Relaxed structures from a DFT study of Al on Si's site at the Si core of the basal 90° Shockley partial in SiC (P63mc)

They can include metastable forms and reference structures, such as a clean host or a free molecule. Learned potentials proposed many of the starting structures, and made any amorphous part.

The defect in the dipole's cell (AlC448Si447, charge -1), relaxed in r2SCAN:
896
Lattice="19.5527 -20.1928 -1.5565 17.7566 20.1928 1.5522 0 0 12.3107" pbc="T T T"
Si 8.973 -2.386 -0.184
C 8.887 -5.504 -0.064
Si 30.366 -2.068 -0.052
C 17.591 -17.959 -0.035
Si 19.378 -17.34 -0.024
C 19.463 -15.447 -0.021
Si 15.957 -14.776 -0.028
Si 21.249 -14.825 -0.018
C 15.982 -12.89 -0.021
C 21.287 -12.924 -0.016
Si 14.214 -12.264 -0.02
Si 19.516 -12.288 -0.016
Si 24.855 -12.312 -0.019
C 14.207 -10.393 -0.016
C 19.52 -10.397 -0.012
C 24.864 -10.403 -0.011
Si 12.43 -9.786 -0.018
Si 17.743 -9.763 -0.012
Si 23.081 -9.762 -0.009
Si 28.432 -9.756 -0.012
C 12.41 -7.912 -0.02
C 17.717 -7.872 -0.008
C 23.067 -7.857 -0.001
C 28.436 -7.828 -0.003
Si 8.882 -7.354 -0.036
Si 14.169 -7.279 -0.011
Si 19.486 -7.243 -0.003
Si 24.847 -7.209 0.001
Si 30.223 -7.185 -0.011
C 14.127 -5.403 -0.005
C 19.429 -5.355 0.004
C 24.808 -5.311 0.01
C 30.241 -5.257 -0.013
Si 10.642 -4.886 -0.018
Si 5.407 -4.814 -0.024
Si 15.872 -4.747 0.001
Si 21.195 -4.712 0.008
Si 32.069 -4.675 -0.017
Si 26.59 -4.64 0.025
C 10.651 -3.055 -0.006
C 5.489 -2.927 -0.022
C 15.771 -2.856 0.013
C 21.08 -2.82 0.013
C 32.154 -2.776 -0.03
Si 13.988 -2.253 0.011
Si 3.789 -2.24 0.004
Si 19.268 -2.201 0.014
Si 24.632 -2.133 0.026
C 13.786 -0.365 0.036
C 19.063 -0.317 0.019
C 24.34 -0.295 -0.011
Si 17.251 0.309 0.026
Si 22.582 0.333 0.028
C 26.506 -2.744 0.061
C 4.056 -0.347 0.062
Si 5.933 0.242 0.117
Si 11.994 0.23 0.076
Si 27.784 0.544 0.282
Si 9.408 0.205 1.203
Si 29.97 0.55 1.258
C 8.07 -3.029 1.362
C 8.972 2.096 1.413
C 20.237 -17.98 1.519
C 22.125 -15.468 1.523
C 16.813 -15.427 1.511
Si 23.924 -14.853 1.518
Si 18.59 -14.807 1.516
C 13.332 -12.873 1.517
C 18.627 -12.912 1.521
C 23.956 -12.943 1.521
Si 16.862 -12.276 1.52
Si 22.18 -12.299 1.524
C 11.551 -10.405 1.523
C 16.861 -10.394 1.525
C 22.189 -10.402 1.529
C 27.539 -10.409 1.525
Si 9.773 -9.808 1.521
Si 15.085 -9.771 1.524
Si 20.407 -9.765 1.529
Si 25.758 -9.757 1.529
C 9.764 -7.942 1.51
C 15.061 -7.889 1.526
C 20.384 -7.868 1.535
C 25.754 -7.84 1.538
Si 11.528 -7.323 1.525
Si 16.822 -7.255 1.532
Si 22.16 -7.233 1.539
Si 27.538 -7.183 1.541
C 6.255 -5.458 1.513
C 11.507 -5.462 1.53
C 16.768 -5.37 1.539
C 22.106 -5.343 1.547
Si 8.027 -4.878 1.456
Si 13.24 -4.785 1.533
Si 18.523 -4.727 1.544
Si 29.327 -4.591 1.524
C 2.887 -2.872 1.535
C 13.166 -2.894 1.549
C 29.33 -2.637 1.504
Si 6.372 -2.36 1.523
Si 11.396 -2.31 1.53
Si 33.106 -2.16 1.505
C 1.348 -0.317 1.537
C 33.377 -0.271 1.467
Si 35.171 0.342 1.504
C 3.359 2.193 1.542
C 30.14 2.396 1.499
Si 5.186 2.795 1.539
Si 10.757 2.759 1.518
Si 31.899 2.94 1.504
C 5.254 4.696 1.532
C 10.692 4.662 1.533
C 31.948 4.817 1.519
Si 7.061 5.308 1.508
Si 12.474 5.318 1.544
Si 28.435 5.472 1.532
C 7.08 7.229 1.528
C 12.446 7.23 1.544
C 17.801 7.249 1.548
C 23.125 7.274 1.549
C 28.433 7.336 1.533
Si 10.657 7.858 1.54
Si 16.017 7.871 1.547
Si 21.349 7.879 1.549
Si 26.654 7.914 1.543
C 10.657 9.777 1.543
C 16.007 9.767 1.545
C 21.33 9.761 1.544
C 26.645 9.778 1.536
Si 14.229 10.408 1.544
Si 19.56 10.393 1.544
Si 24.868 10.38 1.539
C 24.865 12.249 1.534
C 14.247 12.315 1.545
C 19.571 12.285 1.542
Si 16.037 12.933 1.543
Si 21.346 12.896 1.54
C 16.091 14.826 1.542
C 21.387 14.779 1.539
Si 17.888 15.45 1.543
C 18.003 17.347 1.545
Si 16.254 17.998 1.537
C 27.526 -5.266 1.556
Si 23.879 -4.688 1.552
C 18.409 -2.835 1.552
C 23.762 -2.799 1.564
Si 16.611 -2.216 1.554
Si 21.938 -2.182 1.559
Si 27.387 -2.079 1.62
C 11.156 -0.419 1.596
C 16.394 -0.331 1.571
C 21.708 -0.303 1.56
Si 3.154 0.301 1.558
Si 14.575 0.286 1.591
Si 19.913 0.321 1.559
Al 25.203 0.381 1.626
C 14.388 2.179 1.557
C 19.739 2.215 1.559
C 24.982 2.354 1.58
Si 16.163 2.821 1.556
Si 21.494 2.847 1.562
Si 26.683 2.981 1.595
C 16.073 4.713 1.55
C 21.408 4.739 1.557
C 26.686 4.85 1.564
Si 17.847 5.352 1.552
Si 23.163 5.387 1.558
C 6.747 -0.524 1.754
C 27.096 -0.257 1.805
C 8.279 -0.528 2.47
Si 8.807 -2.358 2.905
C 30.717 -0.2 2.864
C 17.575 -17.962 3.042
Si 8.881 -7.341 3.044
C 8.877 -5.48 3.019
C 32.136 -2.77 3.046
Si 30.339 -2.064 3.014
Si 32.512 0.379 2.977
C 32.713 2.268 3.039
Si 7.946 2.719 2.971
C 7.959 4.642 3.026
Si 19.368 -17.342 3.053
C 19.457 -15.449 3.056
Si 15.951 -14.783 3.051
Si 21.245 -14.825 3.059
C 15.979 -12.896 3.057
C 21.284 -12.924 3.062
Si 14.211 -12.273 3.059
Si 19.513 -12.289 3.062
Si 24.857 -12.314 3.058
C 14.208 -10.4 3.062
C 19.519 -10.399 3.067
C 24.865 -10.405 3.067
Si 12.433 -9.792 3.06
Si 17.742 -9.765 3.066
Si 23.08 -9.764 3.069
Si 28.431 -9.756 3.066
C 12.417 -7.923 3.059
C 17.716 -7.874 3.071
C 23.065 -7.86 3.077
C 28.435 -7.828 3.077
Si 14.172 -7.281 3.064
Si 19.484 -7.244 3.075
Si 24.845 -7.213 3.079
Si 30.22 -7.184 3.067
C 14.13 -5.404 3.068
C 19.427 -5.356 3.083
C 24.803 -5.317 3.092
C 30.235 -5.255 3.065
Si 5.407 -4.821 3.062
Si 10.616 -4.83 3.05
Si 15.872 -4.744 3.078
Si 21.192 -4.713 3.088
Si 32.061 -4.671 3.059
Si 26.583 -4.647 3.105
C 5.495 -2.942 3.069
C 10.574 -2.935 3.059
C 15.769 -2.851 3.09
C 21.073 -2.822 3.098
C 26.485 -2.758 3.143
Si 3.784 -2.249 3.074
Si 13.98 -2.246 3.093
Si 19.263 -2.2 3.094
Si 24.611 -2.142 3.12
C 3.975 -0.351 3.1
C 13.701 -0.364 3.148
C 19.049 -0.316 3.093
C 36.004 -0.299 3.054
Si 5.769 0.239 3.141
Si 0.505 0.321 3.079
Si 17.254 0.31 3.099
Si 22.538 0.33 3.113
C 6.073 2.13 3.063
C 11.667 2.122 3.09
C 17.077 2.204 3.094
C 22.37 2.232 3.106
C 27.548 2.385 3.141
Si 2.492 2.829 3.083
Si 13.46 2.784 3.096
Si 18.838 2.838 3.094
Si 24.108 2.892 3.101
Si 34.488 2.875 3.052
Si 29.286 3.007 3.057
C 13.382 4.683 3.086
C 18.748 4.727 3.091
C 24.042 4.783 3.108
C 29.31 4.862 3.063
Si 9.763 5.281 3.067
Si 15.164 5.336 3.089
Si 20.512 5.364 3.091
Si 25.792 5.433 3.099
Si 31.078 5.445 3.061
C 9.761 7.21 3.077
C 15.124 7.241 3.086
C 20.468 7.257 3.087
C 25.775 7.306 3.086
Si 7.98 7.864 3.071
Si 13.336 7.865 3.084
Si 18.689 7.874 3.086
Si 23.999 7.895 3.086
Si 29.314 7.924 3.074
C 13.331 9.773 3.083
C 18.673 9.763 3.083
C 23.985 9.766 3.08
Si 11.551 10.428 3.082
Si 16.9 10.4 3.083
Si 22.213 10.385 3.081
C 16.917 12.299 3.081
C 22.216 12.267 3.078
C 11.562 12.355 3.084
Si 18.698 12.917 3.081
Si 23.989 12.865 3.072
Si 13.36 12.962 3.082
C 18.75 14.808 3.081
C 13.401 14.863 3.08
Si 20.536 15.426 3.08
Si 15.213 15.473 3.079
C 15.32 17.371 3.074
Si 18.909 17.979 3.084
C 24.276 -0.312 3.182
Si 11.825 0.221 3.191
Si 27.724 0.533 3.406
Si 8.342 0.213 4.292
Si 29.892 0.529 4.375
C 8.057 -3.007 4.496
C 33.319 -0.27 4.545
C 8.8 2.081 4.502
C 20.234 -17.979 4.59
C 22.124 -15.467 4.596
C 16.808 -15.433 4.589
Si 23.923 -14.852 4.593
Si 18.586 -14.81 4.595
C 13.326 -12.887 4.596
C 18.625 -12.914 4.6
C 23.956 -12.942 4.596
Si 16.859 -12.281 4.599
Si 22.18 -12.299 4.601
C 11.552 -10.408 4.598
C 16.86 -10.397 4.603
C 22.189 -10.401 4.607
C 27.539 -10.411 4.602
Si 9.774 -9.809 4.595
Si 15.085 -9.772 4.601
Si 20.407 -9.765 4.607
Si 25.759 -9.758 4.607
C 9.765 -7.945 4.582
C 15.06 -7.888 4.604
C 20.385 -7.868 4.613
C 25.755 -7.84 4.617
Si 11.527 -7.321 4.588
Si 16.821 -7.254 4.609
Si 22.16 -7.233 4.617
Si 27.538 -7.183 4.622
C 6.256 -5.464 4.595
C 11.505 -5.456 4.583
C 16.767 -5.37 4.617
C 22.107 -5.343 4.628
C 27.523 -5.26 4.639
Si 8.019 -4.869 4.555
Si 13.246 -4.795 4.607
Si 18.522 -4.726 4.623
Si 23.882 -4.692 4.639
Si 29.318 -4.591 4.601
C 2.889 -2.867 4.614
C 13.18 -2.915 4.62
C 18.407 -2.834 4.633
C 29.307 -2.619 4.585
Si 11.415 -2.363 4.63
Si 6.376 -2.3 4.605
Si 16.611 -2.215 4.63
Si 21.93 -2.18 4.644
Si 33.097 -2.162 4.577
C 1.363 -0.318 4.625
C 16.408 -0.329 4.639
C 21.652 -0.302 4.639
Si 14.6 0.288 4.65
Si 19.881 0.322 4.637
Si 35.138 0.342 4.58
C 3.373 2.187 4.625
C 14.403 2.182 4.631
C 19.726 2.217 4.636
C 30.127 2.374 4.58
Si 10.689 2.686 4.601
Si 5.207 2.781 4.622
Si 16.17 2.824 4.632
Si 21.478 2.854 4.633
Si 31.881 2.93 4.583
C 10.659 4.621 4.613
C 5.261 4.685 4.612
C 16.078 4.715 4.628
C 21.401 4.744 4.633
C 26.67 4.828 4.644
C 31.941 4.807 4.598
Si 7.068 5.294 4.587
Si 12.458 5.298 4.621
Si 17.849 5.353 4.629
Si 23.152 5.402 4.63
Si 28.43 5.446 4.614
C 7.083 7.22 4.605
C 12.438 7.219 4.621
C 17.803 7.25 4.626
C 23.12 7.283 4.626
C 28.43 7.317 4.613
Si 10.655 7.859 4.616
Si 16.018 7.871 4.624
Si 21.345 7.882 4.626
Si 26.654 7.91 4.621
C 10.657 9.777 4.619
C 16.007 9.768 4.621
C 21.329 9.763 4.621
C 26.645 9.773 4.613
Si 14.229 10.41 4.62
Si 19.559 10.393 4.622
Si 24.869 10.38 4.616
C 14.247 12.318 4.619
C 19.57 12.285 4.62
C 24.866 12.253 4.611
Si 16.037 12.935 4.619
Si 21.345 12.895 4.618
C 16.089 14.83 4.617
C 21.387 14.777 4.617
Si 17.886 15.452 4.619
C 17.999 17.351 4.622
Si 16.246 17.999 4.613
C 23.766 -2.81 4.665
Si 27.338 -2.069 4.686
C 6.595 -0.404 4.683
Si 3.182 0.296 4.656
Si 25.067 0.354 4.673
C 24.965 2.268 4.659
Si 26.676 2.96 4.671
C 11.026 -0.532 4.84
C 26.854 -0.238 4.85
C 9.483 -0.554 5.515
Si 8.973 -2.386 5.971
C 30.615 -0.211 6.003
C 17.585 -17.963 6.115
Si 19.375 -17.342 6.128
C 19.461 -15.449 6.132
Si 15.944 -14.793 6.129
Si 21.248 -14.826 6.136
C 15.974 -12.902 6.135
C 21.286 -12.924 6.139
Si 14.209 -12.272 6.133
Si 19.515 -12.289 6.138
Si 24.855 -12.313 6.136
C 14.206 -10.398 6.137
C 19.52 -10.398 6.144
C 24.865 -10.404 6.145
Si 12.43 -9.787 6.136
Si 17.742 -9.765 6.142
Si 23.082 -9.76 6.147
Si 28.432 -9.761 6.143
C 12.411 -7.913 6.135
C 17.716 -7.873 6.148
Si 8.882 -7.354 6.119
Si 14.169 -7.279 6.143
Si 30.227 -7.198 6.136
C 8.888 -5.504 6.091
C 30.25 -5.283 6.126
Si 10.642 -4.886 6.137
Si 5.407 -4.815 6.131
Si 32.069 -4.68 6.132
C 10.652 -3.055 6.149
C 5.49 -2.928 6.133
C 32.149 -2.775 6.117
Si 30.354 -2.101 6.097
C 36.002 -0.301 6.113
Si 0.496 0.322 6.145
Si 32.474 0.377 6.075
C 11.694 2.123 6.146
C 32.696 2.26 6.122
Si 7.957 2.722 6.089
Si 29.268 2.941 6.147
Si 34.479 2.869 6.133
C 7.963 4.644 6.125
C 29.299 4.818 6.15
Si 9.764 5.284 6.146
Si 31.066 5.425 6.141
Si 7.98 7.864 6.147
Si 29.313 7.921 6.149
C 15.314 17.374 6.148
C 23.07 -7.853 6.154
C 28.439 -7.836 6.152
Si 19.485 -7.243 6.152
Si 24.853 -7.207 6.159
C 14.127 -5.403 6.15
C 19.427 -5.355 6.162
C 24.82 -5.303 6.175
Si 15.872 -4.746 6.157
Si 21.192 -4.712 6.167
Si 26.607 -4.625 6.199
C 15.771 -2.855 6.169
C 21.069 -2.819 6.182
Si 13.989 -2.252 6.167
Si 3.789 -2.24 6.158
Si 19.258 -2.199 6.176
Si 24.622 -2.128 6.208
C 13.787 -0.364 6.192
C 4.058 -0.348 6.216
C 19.045 -0.314 6.188
C 24.218 -0.274 6.191
Si 11.994 0.23 6.231
Si 17.242 0.31 6.187
Si 22.48 0.34 6.176
C 6.104 2.139 6.179
C 17.073 2.204 6.177
C 22.352 2.239 6.176
C 27.519 2.35 6.227
Si 2.488 2.832 6.156
Si 13.472 2.796 6.16
Si 18.836 2.837 6.176
Si 24.076 2.923 6.172
C 13.387 4.69 6.161
C 18.748 4.727 6.172
C 24.035 4.796 6.168
Si 15.167 5.339 6.164
Si 20.511 5.365 6.172
Si 25.789 5.435 6.177
C 9.762 7.212 6.154
C 15.126 7.242 6.162
C 20.467 7.257 6.166
C 25.774 7.306 6.163
Si 13.337 7.864 6.158
Si 18.688 7.875 6.165
Si 23.997 7.895 6.164
C 13.332 9.771 6.158
C 18.673 9.764 6.161
C 23.985 9.766 6.157
Si 11.553 10.424 6.156
Si 16.899 10.4 6.16
Si 22.212 10.385 6.159
C 11.566 12.346 6.155
C 16.916 12.3 6.158
C 22.216 12.267 6.156
Si 18.698 12.918 6.158
Si 23.99 12.862 6.151
Si 13.361 12.96 6.156
C 18.75 14.809 6.157
C 13.402 14.862 6.152
Si 20.536 15.428 6.158
Si 15.211 15.475 6.153
Si 18.91 17.98 6.163
C 26.548 -2.696 6.269
Si 5.934 0.242 6.272
Si 27.159 0.535 6.541
Si 9.408 0.205 7.358
C 8.071 -3.029 7.517
Si 8.027 -4.878 7.611
C 33.362 -0.275 7.604
Si 35.162 0.339 7.646
Si 29.929 0.397 7.625
Si 25.087 0.526 7.616
C 8.972 2.096 7.568
C 20.241 -17.98 7.67
C 22.126 -15.468 7.676
C 16.816 -15.428 7.665
Si 23.925 -14.853 7.673
Si 18.592 -14.807 7.67
C 13.331 -12.874 7.673
C 18.628 -12.911 7.676
C 23.957 -12.942 7.676
Si 16.861 -12.278 7.673
Si 22.181 -12.298 7.678
C 11.551 -10.404 7.675
C 16.861 -10.395 7.678
C 22.19 -10.399 7.684
C 27.54 -10.412 7.68
Si 9.773 -9.807 7.676
Si 15.085 -9.771 7.677
Si 20.408 -9.764 7.684
Si 25.76 -9.758 7.684
C 9.764 -7.941 7.665
C 15.061 -7.889 7.68
C 20.387 -7.866 7.69
C 25.76 -7.841 7.694
Si 11.528 -7.323 7.68
Si 16.821 -7.254 7.687
Si 22.163 -7.23 7.694
Si 27.545 -7.19 7.696
C 6.255 -5.458 7.668
C 11.506 -5.462 7.685
C 16.767 -5.37 7.695
C 22.111 -5.338 7.704
C 27.551 -5.272 7.71
Si 13.239 -4.785 7.689
Si 18.521 -4.726 7.701
Si 23.885 -4.683 7.712
Si 29.377 -4.652 7.683
C 2.886 -2.872 7.688
C 13.166 -2.894 7.704
C 18.404 -2.834 7.713
C 23.767 -2.792 7.732
C 29.45 -2.758 7.673
Si 6.372 -2.36 7.678
Si 11.395 -2.309 7.685
Si 16.608 -2.216 7.713
Si 21.933 -2.18 7.722
Si 33.11 -2.166 7.657
C 1.348 -0.318 7.683
C 16.392 -0.33 7.734
C 21.696 -0.298 7.738
Si 3.155 0.301 7.709
Si 19.9 0.324 7.729
C 3.359 2.192 7.695
C 14.388 2.18 7.714
C 19.734 2.217 7.718
C 30.092 2.292 7.682
C 24.92 2.384 7.729
Si 5.187 2.795 7.693
Si 10.757 2.759 7.673
Si 16.163 2.821 7.714
Si 21.484 2.856 7.72
Si 31.863 2.898 7.671
C 5.254 4.695 7.687
C 10.692 4.661 7.689
C 16.074 4.713 7.707
C 21.405 4.744 7.714
C 26.673 4.846 7.725
C 31.928 4.784 7.68
Si 7.061 5.307 7.663
Si 12.475 5.318 7.699
Si 17.847 5.352 7.709
Si 23.157 5.395 7.717
Si 28.432 5.458 7.687
C 7.081 7.228 7.682
C 12.447 7.229 7.699
C 17.802 7.25 7.704
C 23.123 7.277 7.706
C 28.431 7.325 7.687
Si 10.658 7.858 7.694
Si 16.017 7.871 7.702
Si 21.347 7.881 7.705
Si 26.654 7.913 7.698
C 10.659 9.776 7.697
C 16.006 9.767 7.699
C 21.33 9.761 7.699
C 26.645 9.776 7.691
Si 14.228 10.408 7.697
Si 19.559 10.393 7.699
Si 24.868 10.379 7.695
C 24.865 12.248 7.689
C 14.246 12.316 7.695
C 19.57 12.286 7.697
Si 16.036 12.934 7.696
Si 21.346 12.896 7.695
C 16.088 14.829 7.693
C 21.387 14.779 7.694
Si 17.885 15.451 7.696
C 17.997 17.348 7.697
Si 16.245 17.998 7.686
Si 27.653 -2.096 7.768
C 11.156 -0.419 7.752
Si 14.574 0.286 7.75
Si 26.672 2.987 7.758
C 6.747 -0.524 7.909
C 28.17 -0.245 7.883
C 8.278 -0.528 8.625
Si 8.807 -2.358 9.061
C 30.842 -0.241 9.105
Si 7.946 2.719 9.126
C 17.594 -17.959 9.194
Si 19.379 -17.338 9.206
C 19.463 -15.446 9.209
Si 15.963 -14.772 9.206
Si 21.248 -14.823 9.213
C 15.985 -12.888 9.213
C 21.286 -12.922 9.216
Si 14.216 -12.266 9.211
Si 19.515 -12.287 9.216
Si 24.857 -12.314 9.214
C 14.21 -10.395 9.215
C 19.52 -10.397 9.221
C 24.866 -10.404 9.222
Si 12.433 -9.79 9.214
Si 17.742 -9.764 9.219
Si 23.084 -9.76 9.224
Si 28.433 -9.759 9.222
C 12.417 -7.922 9.213
C 17.716 -7.873 9.225
C 23.073 -7.852 9.231
C 28.44 -7.834 9.233
Si 8.881 -7.341 9.199
Si 14.171 -7.28 9.218
Si 19.485 -7.243 9.23
Si 24.856 -7.205 9.233
Si 30.23 -7.199 9.231
C 8.876 -5.479 9.174
C 14.129 -5.404 9.224
C 19.428 -5.356 9.238
C 24.828 -5.3 9.24
C 30.257 -5.284 9.236
Si 5.407 -4.82 9.217
Si 10.616 -4.83 9.206
Si 15.871 -4.745 9.234
Si 21.193 -4.712 9.244
Si 32.082 -4.689 9.221
Si 26.616 -4.622 9.241
C 5.495 -2.942 9.224
C 10.573 -2.935 9.214
C 15.766 -2.852 9.247
C 32.182 -2.795 9.215
C 26.573 -2.691 9.249
Si 3.783 -2.249 9.228
Si 13.978 -2.246 9.249
Si 24.682 -2.124 9.236
Si 30.41 -2.101 9.201
C 36.018 -0.301 9.193
C 24.456 -0.239 9.223
Si 0.513 0.321 9.225
Si 32.583 0.367 9.163
C 6.073 2.13 9.217
C 11.667 2.122 9.245
C 32.726 2.263 9.2
Si 2.494 2.829 9.236
Si 34.497 2.875 9.207
Si 29.29 3.005 9.223
C 7.959 4.642 9.181
C 13.382 4.683 9.242
C 18.749 4.727 9.249
C 29.31 4.86 9.219
Si 9.764 5.281 9.222
Si 15.164 5.336 9.245
Si 31.078 5.444 9.219
C 9.762 7.21 9.232
C 15.125 7.241 9.242
C 20.468 7.257 9.245
C 25.774 7.311 9.242
Si 7.981 7.863 9.226
Si 13.336 7.864 9.239
Si 18.689 7.875 9.243
Si 23.998 7.897 9.244
Si 29.314 7.925 9.225
C 13.332 9.771 9.238
C 18.673 9.764 9.238
C 23.984 9.767 9.236
Si 11.553 10.425 9.237
Si 16.899 10.4 9.237
Si 22.212 10.386 9.237
C 11.565 12.349 9.238
C 16.915 12.3 9.235
C 22.216 12.268 9.234
Si 18.697 12.917 9.235
Si 23.989 12.865 9.227
Si 13.361 12.958 9.235
C 18.749 14.808 9.234
C 13.405 14.858 9.23
Si 20.536 15.426 9.234
Si 15.215 15.472 9.232
C 15.323 17.37 9.227
Si 18.908 17.979 9.236
C 21.071 -2.822 9.255
Si 19.262 -2.201 9.253
C 3.974 -0.351 9.254
C 13.699 -0.364 9.305
C 19.055 -0.317 9.262
Si 5.768 0.239 9.295
Si 11.823 0.221 9.347
Si 17.256 0.31 9.262
Si 22.588 0.351 9.254
C 17.08 2.204 9.252
C 22.372 2.239 9.263
C 27.548 2.373 9.299
Si 13.459 2.784 9.252
Si 18.841 2.839 9.255
Si 24.092 2.919 9.285
C 24.042 4.795 9.267
Si 20.513 5.365 9.252
Si 25.791 5.442 9.261
Si 27.915 0.558 9.578
Si 8.341 0.213 10.448
Si 30.034 0.56 10.58
C 20.239 -17.977 10.747
C 16.821 -15.424 10.744
Si 23.924 -14.851 10.748
Si 18.595 -14.805 10.749
C 13.334 -12.867 10.75
C 9.764 -7.943 10.738
Si 11.527 -7.321 10.744
C 6.255 -5.463 10.75
C 11.505 -5.456 10.739
Si 8.019 -4.869 10.71
C 8.056 -3.007 10.651
C 29.339 -2.62 10.744
Si 33.129 -2.165 10.743
C 33.414 -0.278 10.7
Si 35.189 0.341 10.733
C 8.799 2.081 10.657
C 30.168 2.417 10.747
Si 31.916 2.952 10.744
Si 7.068 5.294 10.743
C 22.125 -15.465 10.752
C 18.63 -12.91 10.754
C 23.956 -12.941 10.752
Si 16.864 -12.273 10.753
Si 22.181 -12.298 10.755
C 11.552 -10.402 10.753
C 16.862 -10.392 10.758
C 22.19 -10.4 10.761
C 27.539 -10.411 10.758
Si 9.773 -9.807 10.751
Si 15.085 -9.769 10.756
Si 20.408 -9.763 10.761
Si 25.759 -9.757 10.762
C 15.06 -7.886 10.759
C 20.387 -7.865 10.767
C 25.757 -7.837 10.771
Si 16.821 -7.254 10.764
Si 22.164 -7.23 10.771
Si 27.541 -7.18 10.771
C 16.767 -5.37 10.772
C 22.114 -5.338 10.778
C 27.531 -5.254 10.784
Si 13.246 -4.796 10.763
Si 18.522 -4.727 10.778
Si 23.891 -4.681 10.777
Si 29.332 -4.593 10.761
C 2.89 -2.867 10.769
C 13.179 -2.916 10.776
C 18.406 -2.836 10.788
C 23.793 -2.791 10.774
Si 11.414 -2.363 10.785
Si 6.375 -2.3 10.761
Si 16.611 -2.217 10.786
Si 21.953 -2.181 10.786
Si 27.386 -2.072 10.844
C 6.594 -0.404 10.838
C 1.363 -0.317 10.779
C 16.407 -0.331 10.796
C 21.732 -0.299 10.787
Si 3.182 0.297 10.811
Si 14.6 0.288 10.806
Si 19.922 0.322 10.791
Si 25.201 0.378 10.837
C 3.373 2.187 10.78
C 14.404 2.182 10.787
C 19.739 2.215 10.794
C 24.99 2.277 10.809
Si 10.688 2.686 10.757
Si 5.207 2.781 10.777
Si 16.171 2.824 10.789
Si 21.492 2.851 10.804
Si 26.692 2.97 10.833
C 10.659 4.621 10.768
C 5.261 4.686 10.767
C 16.078 4.715 10.784
C 21.406 4.742 10.792
C 26.678 4.838 10.796
C 31.958 4.825 10.754
Si 12.457 5.298 10.776
Si 17.849 5.354 10.786
Si 23.157 5.401 10.799
Si 28.432 5.467 10.765
C 7.083 7.22 10.761
C 12.439 7.219 10.776
C 17.803 7.25 10.782
C 23.121 7.282 10.784
C 28.43 7.332 10.765
Si 10.656 7.858 10.772
Si 16.018 7.871 10.779
Si 21.346 7.883 10.783
Si 26.653 7.917 10.776
C 10.659 9.776 10.776
C 16.007 9.768 10.777
C 21.329 9.763 10.777
C 26.644 9.778 10.768
Si 14.229 10.409 10.776
Si 19.559 10.393 10.777
Si 24.868 10.382 10.772
C 14.247 12.317 10.775
C 19.569 12.285 10.774
C 24.865 12.254 10.766
Si 16.037 12.933 10.774
Si 21.345 12.895 10.773
C 16.09 14.828 10.772
C 21.386 14.777 10.772
Si 17.888 15.451 10.774
C 18.003 17.349 10.776
Si 16.252 17.997 10.767
C 11.025 -0.532 10.996
C 27.002 -0.227 10.978
C 9.482 -0.554 11.67
C 30.81 -0.212 12.117
Si 32.577 0.375 12.218
Si 7.957 2.722 12.245
C 36.019 -0.3 12.282
Si 0.505 0.323 12.307
C 6.103 2.139 12.334
C 11.693 2.123 12.301
C 17.077 2.203 12.33
C 22.383 2.232 12.337
C 32.734 2.271 12.275
Si 2.491 2.833 12.312
Si 13.472 2.796 12.315
Si 18.841 2.835 12.332
Si 34.504 2.879 12.287
Si 29.295 3.024 12.29
C 7.962 4.645 12.281
C 13.386 4.69 12.316
C 18.749 4.725 12.326
C 24.046 4.784 12.326
C 29.314 4.876 12.296
Si 9.764 5.284 12.302
Si 15.166 5.339 12.319
Si 20.513 5.363 12.329
Si 25.795 5.436 12.335
Si 31.084 5.454 12.294
C 9.762 7.212 12.309
C 15.126 7.242 12.318
C 20.468 7.256 12.322
C 25.776 7.309 12.318
Si 7.98 7.864 12.303
Si 13.337 7.864 12.314
Si 18.689 7.874 12.321
Si 23.999 7.896 12.32
Si 29.316 7.929 12.305
C 13.333 9.771 12.314
C 18.673 9.763 12.317
C 23.985 9.767 12.313
Si 11.553 10.423 12.317
Si 16.899 10.4 12.316
Si 22.213 10.385 12.315
C 11.568 12.344 12.322
C 16.916 12.299 12.314
C 22.216 12.267 12.311
Si 18.698 12.917 12.314
Si 23.99 12.863 12.307
Si 13.364 12.957 12.317
C 18.75 14.809 12.313
C 13.41 14.855 12.317
Si 20.536 15.428 12.313
Si 15.219 15.469 12.313
C 15.335 17.365 12.31
Si 18.911 17.98 12.319
C 27.557 2.396 12.373
Si 24.121 2.893 12.358
